Relaxed point defects in Sr3PbO4 (Fmm2)

Each is one defect in a periodic cell, named by the atoms that it adds and removes. Nearby atoms may have rearranged, and its site needn't be the most stable one. Unless it was free, the lattice is the bulk crystal's, which may come from another functional.

O in place of one Pb atom (O25Pb5Sr18, charge -3, atomic moments summing to 0.9 μB), loosely relaxed in r2SCAN:
48
Lattice="7.406 -5.1536 3.6568 7.406 5.1536 3.6568 -7.406 0 7.3136" pbc="T T T"
Sr 0.006 -0.004 0.35
O 2.353 0.019 1.351
O 0.929 -0.069 2.871
O 7.386 -2.701 3.676
O 3.702 -2.482 3.688
Sr -3.632 -0.003 3.675
Sr 3.443 -0.003 3.669
Pb 7.394 -0.005 3.712
O 3.701 2.474 3.688
O 7.385 2.696 3.673
O -1.746 0.001 5.377
O 9.155 -0.022 5.357
Sr 1.768 -2.516 5.5
Sr 1.783 2.524 5.506
Sr 9.138 -2.745 5.618
Sr 5.519 -2.583 5.561
O -5.354 0.003 5.561
Sr 5.524 2.583 5.57
Sr 9.139 2.754 5.618
O 5.275 -0.004 5.76
O 2.077 0.003 5.865
Pb -3.516 0.004 7.15
O 3.67 -2.646 7.295
O 0.003 -2.501 7.329
O 7.365 -2.347 7.342
Sr -0.028 -0.006 7.319
Pb 11.043 0.001 7.337
O 7.356 2.32 7.345
O 0.007 2.496 7.329
O 3.671 2.642 7.3
Pb 3.715 -0.006 7.383
Sr 7.422 -0.011 7.355
O 12.675 0.001 8.946
Sr 5.627 -2.621 9.111
Sr 5.626 2.62 9.114
Sr -1.902 -2.571 9.179
Sr 1.837 -2.624 9.204
O -1.802 -0.002 9.198
Sr -1.899 2.569 9.18
Sr 1.839 2.629 9.212
O 1.571 0.002 9.397
O 5.782 -0.005 9.389
O 9.018 -0.001 9.456
O 3.734 -2.491 10.925
O 3.73 2.472 10.932
Sr 3.649 -0.01 11.016
Pb 7.393 -0.011 11.031
O 5.235 -0.002 13.054

Sr in place of one O atom (O23Pb6Sr19, charge +2), loosely relaxed in r2SCAN:
48
Lattice="7.406 -5.1536 3.6568 7.406 5.1536 3.6568 -7.406 0 7.3136" pbc="T T T"
O -0.99 -0.002 1.729
O 3.821 -2.299 3.612
O 3.873 2.505 3.646
Sr 3.781 0.08 3.842
Pb 0.148 0.373 3.793
Sr 8.471 3.882 5.137
Sr 5.548 -2.615 5.415
Sr 9.149 -2.607 5.437
Sr 1.841 -2.501 5.37
Sr 5.659 2.517 5.553
Sr 1.896 2.608 5.555
O 5.354 -0.009 5.748
Sr 10.033 1.613 5.708
O -5.397 0.118 5.751
O 2.115 0.063 5.805
O -2.297 0.047 6.033
O 9.483 -0.508 6.24
O 7.864 2.339 6.826
O 3.717 -2.61 7.191
O -0.025 -2.419 7.188
O 0.008 2.59 7.182
O 3.811 2.796 7.23
O 7.327 -2.5 7.269
Pb 3.742 -0.081 7.312
Sr 0.022 0.082 7.296
Sr 7.375 -0.037 7.358
Pb -3.879 0.268 7.388
Sr 3.65 -5.082 7.469
Pb 11.224 -0.445 7.599
Sr 1.816 -2.477 9.014
Sr -1.888 -2.27 9.01
Sr 5.574 -2.623 9.093
Sr -1.87 2.571 9.063
Sr 1.831 2.62 9.139
Sr 5.465 2.716 9.199
O 1.626 0.041 9.337
O 5.815 0.044 9.312
O 9.045 0.046 9.419
O -1.574 0.123 9.389
Sr 3.819 -0.074 10.711
O -0.098 2.948 10.66
O 3.648 -2.539 10.85
O -0.023 -2.436 10.809
Pb 0.033 0.014 10.914
Pb 7.407 0.013 10.853
O 3.616 2.443 10.915
O 4.885 0.168 12.969
Sr 7.024 0.289 14.011

Sr in place of one O atom (O23Pb6Sr19, charge +4), relaxed in r2SCAN:
48
Lattice="7.406 -5.1536 3.6568 7.406 5.1536 3.6568 -7.406 0 7.3136" pbc="T T T"
Sr 1.131 -0.962 2.083
O -1.075 0.089 2.113
O 3.247 -2.078 3.104
O 3.777 2.548 3.58
Sr 3.958 0.093 3.845
O 7.658 3.043 3.795
Pb -0.34 0.317 4.275
Sr 9.44 1.688 5.161
Sr 1.869 -2.522 5.27
Sr 9.299 -2.581 5.475
O 2.084 0.062 5.547
Sr 5.64 2.599 5.537
Sr 5.64 -2.646 5.557
Sr 1.878 2.623 5.607
O -5.326 0.139 5.664
O -2.162 0.14 5.727
O 5.367 -0.064 5.778
O 9.471 -0.411 6.014
O 7.596 2.421 7.013
O 0.008 -2.504 7.149
O 3.75 -2.557 7.189
Pb 3.671 -0.081 7.231
Pb -3.778 0.189 7.243
O 3.792 2.808 7.22
Sr 3.578 -5.066 7.312
O -0.008 2.427 7.275
O 7.367 -2.659 7.403
Pb 11.159 -0.298 7.396
Sr 7.378 -0.036 7.383
Sr 0.087 -0.009 7.485
Sr 1.858 -2.514 9.039
Sr -2.107 -2.442 9.018
Sr -1.742 2.563 9.13
Sr 5.507 2.593 9.083
Sr 1.893 2.651 9.154
Sr 5.553 -2.428 9.253
O 5.797 0.058 9.306
O 9.018 0.067 9.347
O -1.591 0.024 9.364
O 1.641 -0.009 9.484
Sr 3.861 -0.095 10.781
O 3.746 2.366 10.791
O 3.697 -2.608 10.944
O -0.031 -2.542 10.898
Pb -0.043 -0.219 10.936
Pb 7.424 0.234 10.868
O 5.102 0.029 12.944
Sr 7.166 0.193 14.141

Sr in place of one O atom (O23Pb6Sr19, charge -2), loosely relaxed in r2SCAN:
48
Lattice="7.406 -5.1536 3.6568 7.406 5.1536 3.6568 -7.406 0 7.3136" pbc="T T T"
O -1.66 0.007 1.908
O 1.584 0.068 2.095
O 3.739 -2.45 3.57
O 3.828 2.352 3.639
Sr 3.776 -0.073 3.662
Pb -0.042 0.061 3.66
Pb 7.5 0.097 3.732
O 7.438 -2.54 3.798
O 1.859 -0.151 5.292
Sr 2.267 2.229 5.384
Sr 1.759 -2.574 5.475
Sr 5.524 -2.638 5.533
Sr 9.291 2.636 5.531
Sr 5.634 2.685 5.514
Sr 9.316 -2.55 5.579
O 5.254 -0.007 5.72
O 9.531 0.073 5.673
O -2.009 -0.148 5.998
O -5.037 -0.015 5.962
Sr 7.454 0.025 7.003
O 3.596 -2.831 7.133
O 7.425 2.431 7.24
O 7.31 -2.57 7.336
Pb 3.655 -0.051 7.323
O 3.843 2.624 7.34
O 0.147 -2.04 7.414
Sr 0.08 0.165 7.387
Pb 11.091 0.19 7.444
Pb -3.619 -0.127 7.566
O 9.235 -0.628 8.779
O 5.121 -0.533 8.858
Sr 4.944 -3.051 9.028
Sr -1.799 -2.463 9.231
Sr 5.624 2.616 9.186
Sr 1.79 -2.462 9.31
Sr -1.851 2.593 9.28
Sr 1.986 2.604 9.317
O -1.451 0.057 9.439
O 1.717 0.085 9.523
Sr 7.204 -1.351 9.567
Sr 0.012 -5.099 10.908
Sr 10.581 -0.119 10.862
O 3.744 2.522 11.02
O 0.105 2.7 11.003
O 3.658 -2.531 11.06
Sr 3.933 0.004 11.12
Pb 7.396 0.841 11.295
O 5.237 -0.204 13.254

Sr in place of one O atom (O23Pb6Sr19, charge -4), relaxed in r2SCAN:
48
Lattice="7.406 -5.1536 3.6568 7.406 5.1536 3.6568 -7.406 0 7.3136" pbc="T T T"
O -1.756 0.004 1.815
O 1.602 -0.033 1.992
O 3.732 -2.559 3.614
Sr 3.694 -0.079 3.603
Pb -0.041 0.02 3.634
O 3.667 2.359 3.6
Pb 7.476 -0.03 3.736
O 7.466 2.574 3.738
O 1.773 -0.056 5.156
Sr 1.928 2.591 5.295
Sr 5.52 -2.608 5.446
Sr 9.21 -2.573 5.446
Sr 1.842 -2.598 5.463
Sr 9.295 2.52 5.526
Sr 5.615 2.579 5.52
O 5.225 0.031 5.63
O 9.468 -0.015 5.609
O -1.94 0.051 5.714
O -5.017 0.017 5.991
O 7.374 -2.477 7.133
O 3.671 -2.78 7.239
O 0.095 -2.305 7.231
Pb 3.501 0.247 7.212
Sr 0.127 -0.2 7.345
Sr -0.022 2.399 7.334
O 7.428 2.439 7.27
O 3.955 2.676 7.31
Pb 11.09 0.008 7.368
Pb -3.422 0.289 7.438
Sr 7.321 -0.027 7.517
O 5.064 0.053 8.727
Sr 5.324 -2.481 8.939
O 9.356 0.154 8.965
Sr -1.766 -2.666 9.113
Sr 1.793 -2.679 9.11
Sr 5.615 2.538 9.211
O 1.658 0.044 9.424
Sr -1.929 2.602 9.364
Sr 2.067 2.647 9.377
O -1.508 -0.085 9.456
O 0.011 -2.712 10.936
O 3.484 -2.484 10.893
Sr 0.047 5.108 10.887
Sr 3.885 -0.062 11.028
Sr 10.888 -0.075 10.986
O 3.79 2.431 11.025
Pb 7.339 0.012 11.055
O 5.323 0.041 13.097

Sr in place of one O atom (O23Pb6Sr19, charge +3, atomic moments summing to 0.5 μB), relaxed in r2SCAN:
48
Lattice="7.406 -5.1536 3.6568 7.406 5.1536 3.6568 -7.406 0 7.3136" pbc="T T T"
O -0.871 0.1 1.785
O 3.802 -2.309 3.611
O 3.822 2.467 3.601
Sr 3.838 0.063 3.848
Pb -0.002 0.33 3.868
Sr 8.512 3.908 5.145
Sr 5.546 -2.606 5.413
Sr 9.177 -2.626 5.44
Sr 1.841 -2.512 5.368
Sr 5.673 2.496 5.535
Sr 1.894 2.612 5.575
O 5.366 -0.017 5.749
O 2.097 0.068 5.735
Sr 10.02 1.598 5.71
O -5.389 0.113 5.765
O -2.228 0.078 5.908
O 9.473 -0.53 6.249
O 7.855 2.359 6.817
O 3.729 -2.6 7.193
O -0.034 -2.418 7.179
O -0.002 2.585 7.191
O 3.831 2.806 7.22
O 7.359 -2.588 7.321
Pb 3.714 -0.059 7.288
Sr 0.043 0.082 7.339
Pb -3.806 0.263 7.328
Sr 3.58 -5.075 7.445
Sr 7.372 -0.039 7.36
Pb 11.219 -0.486 7.576
Sr 1.82 -2.482 9.015
Sr -1.898 -2.284 9.011
Sr 5.544 -2.553 9.121
Sr -1.853 2.569 9.068
Sr 1.811 2.627 9.158
Sr 5.446 2.677 9.193
O 1.635 0.038 9.338
O 5.795 0.048 9.308
O -1.558 0.112 9.394
O 9.027 0.051 9.403
Sr 3.804 -0.066 10.717
O -0.109 3 10.715
O -0.01 -2.423 10.819
Pb 7.394 0.048 10.848
O 3.65 -2.539 10.855
Pb 0.048 -0.023 10.923
O 3.608 2.466 10.922
O 4.873 0.154 12.969
Sr 7.018 0.303 14.009

Sr in place of one O atom (O23Pb6Sr19, charge +1, atomic moments summing to 0.4 μB), loosely relaxed in r2SCAN:
48
Lattice="7.406 -5.1536 3.6568 7.406 5.1536 3.6568 -7.406 0 7.3136" pbc="T T T"
O -1.062 -0.003 1.762
O 3.861 2.491 3.629
O 3.824 -2.346 3.708
Sr 3.796 0.054 3.835
Pb 0.16 0.377 3.829
Sr 8.431 3.905 5.161
Sr 5.573 -2.615 5.438
Sr 1.841 -2.506 5.4
Sr 9.179 -2.615 5.458
Sr 5.662 2.5 5.533
Sr 1.905 2.612 5.553
O 5.377 -0.016 5.738
Sr 10.047 1.672 5.718
O 2.097 0.071 5.789
O -2.395 0.047 6.052
O 9.505 -0.468 6.203
O 7.844 2.357 6.87
O 3.727 -2.607 7.219
O -0.032 -2.409 7.217
O 0.027 2.573 7.185
O 3.836 2.759 7.203
O 7.361 -2.493 7.302
Pb 3.749 -0.054 7.32
Sr 0.004 0.074 7.308
Sr 3.702 -5.098 7.418
Sr 7.388 -0.028 7.357
Pb -4.048 0.262 7.393
Pb 11.235 -0.431 7.594
Sr 1.835 -2.515 9.024
Sr -1.921 -2.216 9.006
O 1.938 -5.129 9.09
Sr 5.563 -2.64 9.116
Sr -1.865 2.552 9.06
Sr 1.828 2.622 9.135
O 5.779 0.032 9.249
Sr 5.46 2.72 9.201
O 1.659 0.001 9.307
O 9.027 0.046 9.398
O -1.501 0.15 9.454
O -0.107 3 10.649
Sr 3.835 -0.081 10.733
O -0.045 -2.379 10.824
O 3.706 -2.516 10.89
Pb 0.104 0 10.938
Pb 7.407 -0.01 10.858
O 3.625 2.376 10.868
O 4.896 0.23 13.002
Sr 7.064 0.321 14.013

Sr in place of one O atom (O23Pb6Sr19, charge -1, atomic moments summing to 0.4 μB), relaxed in r2SCAN:
48
Lattice="7.406 -5.1536 3.6568 7.406 5.1536 3.6568 -7.406 0 7.3136" pbc="T T T"
Sr -0.013 0.011 0.243
O -1.834 0 1.962
O 1.596 0.013 2.135
O 3.757 -2.593 3.643
Sr 3.741 -0.112 3.587
O 3.776 2.362 3.627
O 7.398 -2.628 3.741
Pb 0.042 0.059 3.795
O 7.457 2.625 3.779
O 1.89 -0.084 5.259
Sr 2.27 2.317 5.419
Sr 5.513 -2.632 5.54
Sr 9.291 -2.568 5.496
Sr 5.586 2.674 5.519
Sr 1.82 -2.64 5.554
O 5.152 0.014 5.581
O 9.466 0.068 5.601
Sr 9.301 2.604 5.55
O -2.031 -0.105 5.857
O -5.024 0.007 5.882
Sr 7.253 0.12 6.699
O 7.493 -2.339 7.215
O 3.683 -2.743 7.293
O 0.134 -2.189 7.253
Pb 3.655 -0.052 7.321
Sr 0.082 0.065 7.337
O 7.436 2.466 7.326
O 3.782 2.566 7.341
Pb 10.986 0.093 7.434
Sr 3.68 5.047 7.399
Pb -3.59 -0.151 7.471
O 5.412 -0.088 8.633
Sr 5.109 -2.831 9.19
Sr 1.715 -2.709 9.163
Sr -1.756 -2.567 9.189
Sr 7.404 -1.084 9.3
O -1.491 0.031 9.323
Sr 5.681 2.442 9.254
Sr -1.908 2.558 9.28
Sr 1.936 2.678 9.292
O 9.357 0.004 9.379
O 1.686 0.089 9.403
Pb 0.079 0.02 10.902
O 3.614 -2.491 11.006
O 3.728 2.514 11.018
Sr 3.759 -0.017 11.052
Pb 6.998 0.012 11.829
O 5.243 -0.073 13.253

Sr in place of one O atom (O23Pb6Sr19, charge -3, atomic moments summing to 0.5 μB), loosely relaxed in r2SCAN:
48
Lattice="7.406 -5.1536 3.6568 7.406 5.1536 3.6568 -7.406 0 7.3136" pbc="T T T"
O -1.693 0.027 1.975
O 1.598 0.103 2.12
O 3.771 -2.417 3.527
Sr 3.798 -0.052 3.639
Sr 7.421 -5.049 3.685
Pb 7.499 0.071 3.711
O 3.849 2.37 3.66
O 7.513 2.744 3.724
O 7.439 -2.478 3.767
Pb -0.034 0.186 3.761
O 1.935 -0.201 5.264
Sr 2.278 2.216 5.421
Sr 1.718 -2.618 5.515
Sr 5.5 -2.616 5.515
Sr 5.639 2.71 5.549
Sr 9.338 -2.535 5.572
Sr 9.287 2.662 5.564
O 5.247 0.01 5.717
O 9.554 0.114 5.662
O -2.099 -0.227 5.938
O -5.043 0.005 6.018
Sr 7.472 0.019 6.937
O 3.595 -2.819 7.148
O 7.356 -2.497 7.105
O 0.074 -2.064 7.288
Pb 3.64 -0.057 7.317
O 7.424 2.394 7.276
Sr 0.057 0.154 7.361
O 3.842 2.607 7.355
Pb 11.073 0.262 7.481
Pb -3.604 -0.205 7.575
O 9.248 -0.642 8.734
O 5.11 -0.497 8.829
Sr 4.893 -3.074 9.11
Sr -1.76 -2.502 9.203
Sr 1.753 -2.481 9.248
Sr 5.648 2.524 9.216
Sr 1.982 2.632 9.343
Sr -1.826 2.655 9.294
Sr 7.187 -1.414 9.413
O -1.429 0.084 9.407
O 1.706 0.088 9.498
Sr 10.614 -0.134 10.887
O 3.745 2.493 11.028
O 3.649 -2.512 11.082
Sr 3.948 -0.008 11.125
Pb 7.415 0.591 11.429
O 5.203 -0.163 13.327

Pb in place of one O atom (O23Pb7Sr18, charge +2), loosely relaxed in r2SCAN:
48
Lattice="7.406 -5.1536 3.6568 7.406 5.1536 3.6568 -7.406 0 7.3136" pbc="T T T"
O -1.54 -0.072 2.124
Pb 2.08 0.351 2.053
O 3.285 1.85 3.168
O 3.796 -2.79 3.72
Pb -0.192 -0.162 3.869
Sr 4.138 -0.316 4.073
Sr 9.038 -1.995 5.187
Sr 1.837 2.46 5.316
Sr 9.232 2.425 5.412
Sr 1.884 -2.576 5.531
O -1.944 -0.072 5.539
Sr 5.601 2.586 5.531
Sr 5.692 -2.73 5.614
O -5.265 -0.05 5.626
O 2.174 -0.057 5.774
O 9.538 0.198 5.837
O 5.444 0.075 5.977
Pb -3.626 -0.15 7.092
O 3.736 -2.716 7.238
O -0.022 -2.495 7.221
O -0.037 2.477 7.188
O 3.701 2.593 7.176
O 7.432 -2.393 7.254
Pb 11.165 0.098 7.316
O 7.355 2.63 7.266
Sr 0.067 -0.008 7.355
Sr 7.433 0.044 7.444
Pb 3.7 0.059 7.407
Sr -2.061 2.498 9.033
Sr 1.792 2.597 9.018
Sr 1.886 -2.596 9.109
Sr -1.831 -2.543 9.086
Sr 5.548 -2.514 9.105
Sr 5.57 2.485 9.131
O -1.609 0.01 9.309
O 5.826 0.018 9.408
O 9.05 -0.002 9.359
O 1.607 0.058 9.379
O -0.108 -2.622 10.812
O 3.681 -2.335 10.829
Pb -0.037 0.167 10.831
O 3.668 2.624 10.824
Pb 7.445 -0.062 10.94
Sr 11.046 -0.05 10.88
Sr 3.777 0.08 10.905
O -0.067 2.662 10.871
O 5.251 0.025 12.931
Sr 7.249 0.018 14.366

Pb in place of one O atom (O23Pb7Sr18, charge +4), relaxed in r2SCAN:
48
Lattice="7.406 -5.1536 3.6568 7.406 5.1536 3.6568 -7.406 0 7.3136" pbc="T T T"
O -1.639 0.124 2.056
Pb 1.757 -0.785 3.135
O 3.512 -2.084 3.406
O 3.753 2.636 3.581
Sr 4.366 0.306 3.849
Pb -0.645 0.438 3.969
Sr 9.224 2.023 5.039
O 2.136 -0.066 5.24
Sr 9.272 -2.559 5.437
Sr 5.48 -2.511 5.469
Sr 1.845 2.56 5.452
Sr 1.931 -2.702 5.572
Sr 5.746 2.759 5.566
O 9.5 -0.235 5.701
O -5.417 0.023 5.669
O -2.216 0.046 5.73
O 5.478 0.127 5.897
O 7.802 2.614 7.128
O 0.013 -2.559 7.188
O 7.314 -2.545 7.232
O 0.017 2.44 7.173
O 3.775 2.59 7.218
O 3.785 -2.735 7.265
Pb 11.12 -0.179 7.266
Sr 0.027 -0.027 7.32
Pb -3.819 0.078 7.27
Pb 3.74 0.138 7.287
Sr 7.457 -0.008 7.356
Sr -1.979 -2.527 9.046
Sr 1.857 -2.595 9.067
Sr -1.737 2.594 9.059
Sr 1.821 2.593 9.068
Sr 5.436 -2.427 9.203
O -1.534 -0.014 9.228
O 5.663 0.064 9.213
Sr 5.504 2.59 9.169
O 1.681 -0.034 9.341
O 8.985 -0.052 9.379
Pb 0.073 -0.234 10.821
O 3.711 2.413 10.822
O -0.014 -2.587 10.871
O 3.657 -2.599 10.923
Sr 3.769 -0.081 10.921
Pb 7.34 0.057 10.897
O -0.012 2.789 10.899
Sr 10.932 -0.048 10.98
O 5.279 0.011 12.976
Sr 7.259 0.067 14.454

Pb in place of one O atom (O23Pb7Sr18, charge -2), loosely relaxed in r2SCAN:
48
Lattice="7.406 -5.1536 3.6568 7.406 5.1536 3.6568 -7.406 0 7.3136" pbc="T T T"
Sr 0.003 0.024 0.182
O -1.751 -0.018 2.01
O 1.59 -0.038 2.081
O 3.68 2.303 3.429
O 3.72 -2.603 3.567
Sr 3.701 -0.105 3.585
Pb 0.009 0.175 3.75
Pb 7.436 -0.106 3.788
O 7.464 2.691 3.755
Sr 2.231 2.547 5.226
O 1.947 0.003 5.289
Sr 1.771 -2.562 5.428
Sr 9.259 -2.579 5.423
Sr 5.467 -2.603 5.455
Sr 9.256 2.479 5.548
O 9.555 -0.057 5.63
O -2.253 0.016 5.59
Sr 5.716 2.512 5.586
O 5.217 -0.043 5.694
O -5.3 -0.062 5.91
O 7.375 -2.585 7.007
O -0.116 -2.269 7.043
Pb -0.006 2.859 7.066
O 3.52 -2.775 7.156
O 3.867 2.592 7.188
Pb 11.123 0.102 7.307
Pb -3.602 0.182 7.34
Pb 3.611 0.171 7.262
O 7.427 2.303 7.261
Sr 0.106 -0.05 7.467
Sr 7.363 -0.149 7.593
Sr 5.169 -2.612 8.858
O 5.238 0.064 8.885
O 9.464 0.064 8.909
Sr -1.823 -2.547 9.092
Sr 1.774 -2.527 9.125
Sr 5.536 2.616 9.107
Sr -1.833 2.605 9.444
O -1.528 -0.038 9.456
O 1.65 -0.038 9.541
Sr 2.005 2.557 9.458
O 3.516 -2.576 10.792
O -0.02 -2.615 10.911
Sr 10.953 -0.094 10.92
Sr 3.894 -0.098 11.007
O 3.805 2.377 11.035
Pb 7.533 0.269 11.479
O 5.603 0.076 12.892

Pb in place of one O atom (O23Pb7Sr18, charge -4), loosely relaxed in r2SCAN:
48
Lattice="7.406 -5.1536 3.6568 7.406 5.1536 3.6568 -7.406 0 7.3136" pbc="T T T"
Pb 1.539 0.122 2.226
O 3.911 -2.539 3.725
O 3.938 2.605 3.716
Sr 4.082 -0.005 3.912
Pb -0.372 -0.493 4.093
O 9.155 0.077 5.057
Sr 9.268 -2.211 5.342
Sr 1.85 2.349 5.33
Sr 1.939 -2.45 5.452
O -5.458 -0.012 5.496
Sr 9.346 2.352 5.493
Sr 5.728 -2.785 5.577
Sr 5.692 2.713 5.557
O -2.148 0.273 5.792
O 2.404 -0.011 5.867
O 5.482 0.043 5.939
O 0.057 2.463 7.244
O 3.768 -2.718 7.274
Sr -0.037 -0.018 7.289
Pb 11.031 -0.04 7.305
O 7.619 2.27 7.267
O 3.683 2.554 7.312
O 0.028 -2.564 7.35
O 7.401 -2.328 7.374
Pb -3.828 -0.012 7.38
Sr 7.463 -0.012 7.437
Sr 3.742 5.105 7.353
Pb 3.836 0.056 7.451
O 12.633 0.012 8.69
Sr 1.875 -2.601 9.093
Sr -1.9 -2.538 9.138
Sr 5.594 -2.543 9.122
O -1.803 -0.01 9.092
Sr -1.947 2.529 9.061
Sr 1.826 2.581 9.097
Sr 5.58 2.538 9.209
O 1.552 0.015 9.291
O 5.874 0.064 9.359
O 9.101 -0.026 9.451
O 0.008 -2.57 10.798
Sr 3.719 0.041 10.837
O -0.038 2.619 10.758
O 3.681 -2.357 10.895
Pb -0.038 0.067 10.872
O 3.734 2.448 10.889
Pb 7.495 -0.02 10.974
O 5.131 0.009 12.897
Sr 7.213 -0.003 14.331

Pb in place of one O atom (O23Pb7Sr18, charge +3, atomic moments summing to 0.7 μB), relaxed in r2SCAN:
48
Lattice="7.406 -5.1536 3.6568 7.406 5.1536 3.6568 -7.406 0 7.3136" pbc="T T T"
O -1.575 0.097 1.866
Pb 1.563 -0.709 3.215
O 3.528 -2.147 3.485
O 3.765 2.605 3.563
Sr 4.291 0.228 3.803
Pb -0.803 0.583 3.881
Sr 9.297 2.104 5.128
Sr 5.479 -2.496 5.419
Sr 9.279 -2.545 5.428
O 2.149 -0.06 5.354
Sr 1.848 2.562 5.438
Sr 5.738 2.729 5.533
Sr 1.951 -2.717 5.552
O 9.526 -0.2 5.662
O -5.391 0.017 5.671
O -2.236 -0.079 5.916
O 5.46 0.105 5.85
O 7.751 2.563 7.145
O 0.024 -2.578 7.199
O 7.428 -2.461 7.151
O 0.018 2.435 7.17
O 3.775 2.623 7.199
O 3.753 -2.693 7.259
Pb 11.135 -0.181 7.272
Pb -3.843 0.03 7.343
Sr -0.002 -0.039 7.279
Sr 7.455 -0.002 7.338
Pb 3.723 0.116 7.256
Sr 1.854 -2.584 9.072
Sr -1.957 -2.529 9.058
Sr -1.739 2.578 9.062
Sr 1.831 2.569 9.072
Sr 5.421 -2.425 9.236
O -1.532 -0.009 9.244
O 5.712 0.05 9.243
Sr 5.521 2.588 9.156
O 1.681 -0.034 9.321
O 9.005 -0.055 9.384
Pb 0.087 -0.179 10.833
O 3.72 2.406 10.832
O -0.009 -2.578 10.853
O 3.667 -2.577 10.925
Sr 3.765 -0.069 10.922
Pb 7.352 0.06 10.9
O 0.032 2.761 10.887
Sr 10.93 -0.041 11.031
O 5.288 0.007 12.974
Sr 7.29 0.056 14.428

Pb in place of one O atom (O23Pb7Sr18, charge +1, atomic moments summing to 0.6 μB), loosely relaxed in r2SCAN:
48
Lattice="7.406 -5.1536 3.6568 7.406 5.1536 3.6568 -7.406 0 7.3136" pbc="T T T"
O -1.577 -0.07 2.09
Pb 2.087 0.278 2.073
O 3.301 1.872 3.194
O 3.798 -2.803 3.728
Pb -0.145 -0.137 3.835
Sr 4.129 -0.311 4.075
Sr 9.044 -2.039 5.226
Sr 1.835 2.456 5.309
O -1.944 -0.046 5.429
Sr 9.239 2.423 5.423
Sr 1.875 -2.559 5.523
Sr 5.606 2.591 5.526
Sr 5.684 -2.726 5.617
O -5.293 -0.055 5.612
O 2.182 -0.045 5.799
O 9.564 0.174 5.815
O 5.454 0.073 5.967
Pb -3.587 -0.13 7.074
O 3.717 -2.71 7.234
O -0.03 -2.485 7.222
O -0.04 2.484 7.192
O 3.689 2.589 7.166
O 7.353 2.584 7.244
O 7.398 -2.358 7.284
Sr 0.04 -0.001 7.331
Pb 11.173 0.071 7.324
Pb 3.71 0.07 7.422
Sr 7.429 0.054 7.449
Sr -2.077 2.485 9.035
Sr 1.794 2.597 9.031
Sr 1.876 -2.598 9.118
Sr -1.847 -2.528 9.088
Sr 5.539 -2.526 9.105
Sr 5.569 2.531 9.122
O 1.606 0.054 9.349
O -1.589 0.017 9.35
O 5.824 0.037 9.401
O 9.05 0.008 9.363
O -0.113 -2.618 10.816
O 3.665 -2.312 10.835
O 3.647 2.583 10.819
Pb 7.442 -0.065 10.943
Sr 11.059 -0.049 10.893
Sr 3.785 0.084 10.917
Pb -0.008 0.151 10.85
O -0.069 2.651 10.874
O 5.27 0.029 12.951
Sr 7.272 0.011 14.39

Pb in place of one O atom (O23Pb7Sr18, charge -1, atomic moments summing to 0.6 μB), loosely relaxed in r2SCAN:
48
Lattice="7.406 -5.1536 3.6568 7.406 5.1536 3.6568 -7.406 0 7.3136" pbc="T T T"
Sr -0.005 0.01 0.199
O -1.777 -0.025 1.97
O 1.593 -0.032 2.092
O 3.749 2.347 3.477
O 3.722 -2.597 3.573
Sr 3.7 -0.1 3.602
Pb 0.005 0.137 3.738
O 7.465 2.677 3.711
Pb 7.427 -0.069 3.763
Sr 2.205 2.518 5.198
O 1.909 0.01 5.286
Sr 1.792 -2.579 5.428
Sr 9.258 -2.574 5.43
Sr 5.483 -2.604 5.456
O 9.523 -0.056 5.626
Sr 5.695 2.506 5.558
Sr 9.248 2.486 5.55
O 5.22 -0.053 5.694
O -2.209 0.019 5.664
O -5.316 -0.048 5.854
O -0.066 -2.306 7.046
Pb 0.031 2.96 7.049
O 3.54 -2.794 7.148
O 7.391 -2.605 7.058
O 7.436 2.313 7.25
O 3.837 2.573 7.194
Pb 11.106 0.096 7.311
Pb 3.621 0.161 7.275
Sr 3.57 5.048 7.269
Sr 0.067 -0.059 7.397
Pb -3.643 0.135 7.352
Sr 7.343 -0.135 7.545
Sr 5.163 -2.626 8.859
O 5.24 0.064 8.893
O 9.394 -0.021 8.978
Sr -1.845 -2.517 9.129
Sr 1.814 -2.495 9.148
Sr 5.554 2.605 9.096
O -1.542 -0.004 9.389
Sr 2.02 2.54 9.449
Sr -1.848 2.572 9.375
O 1.649 -0.025 9.526
O 3.607 -2.569 10.843
O 0.001 -2.61 10.914
Sr 3.867 -0.072 11.012
O 3.824 2.408 11.032
Pb 7.506 0.344 11.564
O 5.589 0.04 12.9

Pb in place of one O atom (O23Pb7Sr18, charge -3, atomic moments summing to 0.5 μB), loosely relaxed in r2SCAN:
48
Lattice="7.406 -5.1536 3.6568 7.406 5.1536 3.6568 -7.406 0 7.3136" pbc="T T T"
Pb 1.603 0.108 2.122
O 3.898 -2.54 3.73
O 3.92 2.588 3.738
Sr 4.03 -0.012 3.925
Pb -0.231 -0.476 3.997
O 9.138 0.076 5.085
Sr 9.24 -2.208 5.343
Sr 1.859 2.422 5.366
Sr 1.963 -2.519 5.5
O -5.451 -0.014 5.488
Sr 9.37 2.334 5.532
Sr 5.686 2.669 5.53
Sr 5.715 -2.75 5.569
O -2.082 0.239 5.71
O 2.307 0.002 5.878
O 5.445 0.037 5.932
O 0.058 2.497 7.246
O 3.767 -2.717 7.27
O 0.04 -2.521 7.302
Pb 11.043 -0.058 7.336
Pb -3.76 -0.011 7.307
Sr -0.018 0.005 7.288
O 7.596 2.288 7.303
O 3.745 2.575 7.311
O 7.409 -2.337 7.378
Sr 7.435 -0.01 7.433
Pb 3.797 0.067 7.45
Sr 3.752 5.109 7.355
O 12.633 -0.002 8.775
Sr 1.857 -2.597 9.114
Sr -1.899 -2.527 9.132
Sr 5.584 -2.535 9.118
O -1.802 -0.005 9.079
Sr -1.968 2.521 9.07
Sr 1.829 2.591 9.126
Sr 5.595 2.536 9.206
O 1.541 0.023 9.301
O 5.851 0.059 9.359
O 9.096 -0.029 9.463
O -0.009 -2.593 10.809
O -0.054 2.608 10.768
O 3.682 -2.372 10.886
Sr 3.713 0.037 10.853
Pb -0.053 0.077 10.87
O 3.748 2.451 10.886
Pb 7.477 -0.033 10.974
O 5.117 0.002 12.925
Sr 7.192 -0.016 14.329
